Relaxed crystal structures

SbCl4F (I-4), relaxed in r2SCAN+D4:
{"group": "I-4", "cell": {"a": 12.888, "c": 7.843}, "sites": [["Sb", "8g", 0.0484, 0.2232, 0.0297], ["Cl", "8g", 0.0416, 0.1704, 0.3121], ["Cl", "8g", 0.0387, 0.2272, 0.7355], ["Cl", "8g", 0.0575, 0.6339, 0.0668], ["Cl", "8g", 0.201, 0.7102, 0.4541], ["F", "8g", 0.0793, 0.8777, 0.0085]]}

SbOF (Pnma), relaxed in r2SCAN+D4:
{"group": "Pnma", "cell": {"a": 8.894, "b": 4.08, "c": 5.416}, "sites": [["Sb", "4c", 0.0714, 0.25, 0.7838], ["F", "4c", 0.2658, 0.25, 0.9562], ["O", "4c", 0.9435, 0.25, 0.0891]]}

SbCl3F2 (I-4), relaxed in r2SCAN+D4:
{"group": "I-4", "cell": {"a": 12.9, "c": 7.051}, "sites": [["Sb", "8g", 0.0462, 0.2218, -0.0186], ["F", "8g", 0.0409, 0.2033, 0.2454], ["Cl", "8g", 0.0393, 0.1846, 0.6624], ["Cl", "8g", 0.0632, 0.6376, -0.0128], ["Cl", "8g", 0.1964, 0.7039, 0.5095], ["F", "8g", 0.079, 0.879, -0.0017]]}

SbCl2F3 (Cm), relaxed in r2SCAN+D4:
{"group": "Cm", "cell": {"a": 10.749, "b": 4.102, "c": 7.18, "beta": 126.06}, "sites": [["Sb", "2a", 0, 0, 0], ["Cl", "2a", 0.0762, 0, 0.7611], ["Cl", "2a", 0.2452, 0, 0.332], ["F", "2a", 0.7949, 0, 0.7395], ["F", "2a", 0.9214, 0, 0.1735], ["F", "2a", 0.4846, 0, 0.9942]]}

SbCl2F3 (Cm), relaxed in r2SCAN:
{"group": "Cm", "cell": {"a": 11.024, "b": 4.107, "c": 7.478, "beta": 126.36}, "sites": [["Sb", "2a", 0, 0, 0], ["Cl", "2a", 0.0772, 0, 0.7742], ["Cl", "2a", 0.2393, 0, 0.3239], ["F", "2a", 0.7999, 0, 0.7461], ["F", "2a", 0.9212, 0, 0.1632], ["F", "2a", 0.4854, 0, 0.9942]]}

SbPO3F4 (P3m1), relaxed in r2SCAN+D4:
{"group": "P3m1", "cell": {"a": 5.367, "c": 4.839}, "sites": [["Sb", "1a", 0, 0, 0.5], ["P", "1b", "1/3", "2/3", 0.3558], ["F", "1b", "1/3", "2/3", 0.6721], ["O", "3d", 0.1765, 0.8235, 0.2611], ["F", "3d", 0.8333, 0.1667, 0.7148]]}

SbBO2F2 (P4bm), relaxed in r2SCAN+D4:
{"group": "P4bm", "cell": {"a": 5.346, "c": 4.699}, "sites": [["Sb", "2a", 0, 0, 0], ["B", "2b", 0.5, 0, 0.3691], ["O", "4c", 0.1548, 0.6548, 0.1756], ["F", "4c", 0.6434, 0.1434, 0.563]]}

SbBO2F2 (Cc), relaxed in r2SCAN+D4:
{"group": "Cc", "cell": {"a": 6.292, "b": 12.32, "c": 4.768, "beta": 127.89}, "sites": [["Sb", "4a", 0, 0.1362, 0], ["B", "4a", 0.0545, 0.3612, 0.717], ["O", "4a", 0.286, 0.4143, 0.004], ["O", "4a", 0.4102, 0.2115, 0.2906], ["F", "4a", 0.108, 0.3054, 0.5007], ["F", "4a", 0.3403, 0.0609, 0.9762]]}

SbPO3F2 (P1), relaxed in r2SCAN+D4:
{"group": "P1", "cell": {"a": 5.131, "b": 4.624, "c": 4.779, "alpha": 112.95, "beta": 83, "gamma": 96.5}, "sites": [["Sb", "1a", 0, 0, 0], ["F", "1a", 1.0432, 0.1101, 0.4257], ["O", "1a", 0.3265, 0.3328, 0.0094], ["O", "1a", 0.5934, 0.8545, 0.1431], ["O", "1a", 0.8186, 0.3918, 0.085], ["P", "1a", 0.552, 0.5385, 0.1721], ["F", "1a", 0.492, 0.6032, 0.5168]]}

SbPO2F4 (C2), relaxed in r2SCAN+D4:
{"group": "C2", "cell": {"a": 7.931, "b": 4.58, "c": 6.79, "beta": 99.31}, "sites": [["Sb", "2a", 0, 0, 0], ["P", "2b", 0, 0.2438, 0.5], ["O", "4c", 0.0278, 0.0748, 0.6886], ["F", "4c", 0.1705, 0.3031, 0.0559], ["F", "4c", 0.1481, 0.4616, 0.5005]]}

SbPO2F4 (P21), relaxed in r2SCAN+D4:
{"group": "P2_1", "cell": {"a": 6.62, "b": 4.853, "c": 7.604, "beta": 103.2}, "sites": [["Sb", "2a", 0.004, 0, 0.2486], ["P", "2a", 0.4791, 0.262, 0.747], ["O", "2a", 0.2978, 0.8326, 0.205], ["O", "2a", 0.3238, 0.4867, 0.7371], ["F", "2a", 0.0143, 0.663, 0.3886], ["F", "2a", 0.1021, 0.2978, 0.9713], ["F", "2a", 0.4297, 0.1016, 0.5661], ["F", "2a", 0.4391, 0.0332, 0.8743]]}

SbCl3F2 (I4), relaxed in r2SCAN+D4:
{"group": "I4", "cell": {"a": 12.965, "c": 7.058}, "sites": [["Sb", "8c", 0.0465, 0.2214, 0], ["F", "8c", 0.0418, 0.1973, 0.2621], ["Cl", "8c", 0.0394, 0.1949, 0.6782], ["Cl", "8c", 0.9378, 0.3612, 0.0157], ["Cl", "8c", 0.2038, 0.3021, 0.0114], ["F", "8c", 0.0784, 0.8794, 0.01]]}

SbPO2F4 (C2), relaxed in r2SCAN+D4:
{"group": "C2", "cell": {"a": 7.925, "b": 4.508, "c": 6.838, "beta": 100.96}, "sites": [["Sb", "2a", 0, 0, 0], ["P", "2b", 0, 0.9275, 0.5], ["O", "4c", 0.0252, 0.099, 0.689], ["F", "4c", 0.1486, 0.7056, 0.5043], ["F", "4c", 0.1715, 0.3068, 0.058]]}

SbPO2F4 (P-1), relaxed in r2SCAN+D4:
{"group": "P-1", "cell": {"a": 8.564, "b": 6.897, "c": 4.807, "alpha": 93.33, "beta": 118.43, "gamma": 99.84}, "sites": [["Sb", "2i", 0.1702, 0.2847, -0.0044], ["P", "2i", 0.2755, 0.8075, 0.0301], ["O", "2i", 0.1989, 0.6085, 0.0734], ["O", "2i", 0.1972, 0.9729, 0.0852], ["F", "2i", 0.4281, 0.3426, 0.1856], ["F", "2i", 0.1792, 0.3054, 0.405], ["F", "2i", 0.4835, 0.862, 0.237], ["F", "2i", 0.2532, 0.7949, 0.6921]]}
